Relaxed crystal structures

DyCoGa5 (P4/mmm), relaxed in r2SCAN:
{"group": "P4/mmm", "cell": {"a": 4.176, "c": 6.747}, "sites": [["Dy", "1a", 0, 0, 0], ["Co", "1b", 0, 0, 0.5], ["Ga", "1c", 0.5, 0.5, 0], ["Ga", "4i", 0, 0.5, 0.3109]]}

DyMo2Ga4 (I4/mmm), relaxed in r2SCAN:
{"group": "I4/mmm", "cell": {"a": 6.603, "c": 5.372}, "sites": [["Dy", "2a", 0, 0, 0], ["Mo", "4d", 0, 0.5, 0.25], ["Ga", "8h", 0.3065, 0.3065, 0]]}

DyGa3Te4 (P2/m), relaxed in r2SCAN:
{"group": "P2/m", "cell": {"a": 8.426, "b": 4.213, "c": 7.587, "beta": 107.54}, "sites": [["Dy", "1d", 0.5, 0, 0], ["Ga", "1c", 0, 0, 0.5], ["Ga", "2n", 0.1498, 0.5, 0.0511], ["Te", "2n", 0.733, 0.5, 0.2397], ["Te", "2m", 0.283, 0, 0.2664]]}

DyGa2Te2 (P-3m1), relaxed in r2SCAN:
{"group": "P-3m1", "cell": {"a": 4.346, "c": 9.477}, "sites": [["Dy", "1a", 0, 0, 0], ["Te", "2d", "1/3", "2/3", 0.1845], ["Ga", "2d", "1/3", "2/3", 0.475]]}

DyGa3 (Pm-3m), relaxed in BEEF-vdW:
{"group": "Pm-3m", "cell": {"a": 4.302}, "sites": [["Dy", "1a", 0, 0, 0], ["Ga", "3c", 0, 0.5, 0.5]]}

DyHfGa6 (Fm-3m), relaxed in BEEF-vdW:
{"group": "Fm-3m", "cell": {"a": 8.419}, "sites": [["Dy", "4a", 0, 0, 0], ["Hf", "4b", 0.5, 0.5, 0.5], ["Ga", "24d", 0, 0.25, 0.25]]}

DyHfGa6 (Fm-3m), relaxed in r2SCAN:
{"group": "Fm-3m", "cell": {"a": 8.284}, "sites": [["Dy", "4a", 0, 0, 0], ["Hf", "4b", 0.5, 0.5, 0.5], ["Ga", "24d", 0, 0.25, 0.25]]}

DyZrGa6 (Fm-3m), relaxed in BEEF-vdW:
{"group": "Fm-3m", "cell": {"a": 8.444}, "sites": [["Dy", "4a", 0, 0, 0], ["Zr", "4b", 0.5, 0.5, 0.5], ["Ga", "24d", 0, 0.25, 0.25]]}

DyScGa6 (Fm-3m), relaxed in BEEF-vdW:
{"group": "Fm-3m", "cell": {"a": 8.445}, "sites": [["Dy", "4a", 0, 0, 0], ["Sc", "4b", 0.5, 0.5, 0.5], ["Ga", "24d", 0, 0.25, 0.25]]}

DyZrGa6 (Fm-3m), relaxed in r2SCAN:
{"group": "Fm-3m", "cell": {"a": 8.314}, "sites": [["Dy", "4a", 0, 0, 0], ["Zr", "4b", 0.5, 0.5, 0.5], ["Ga", "24d", 0, 0.25, 0.25]]}
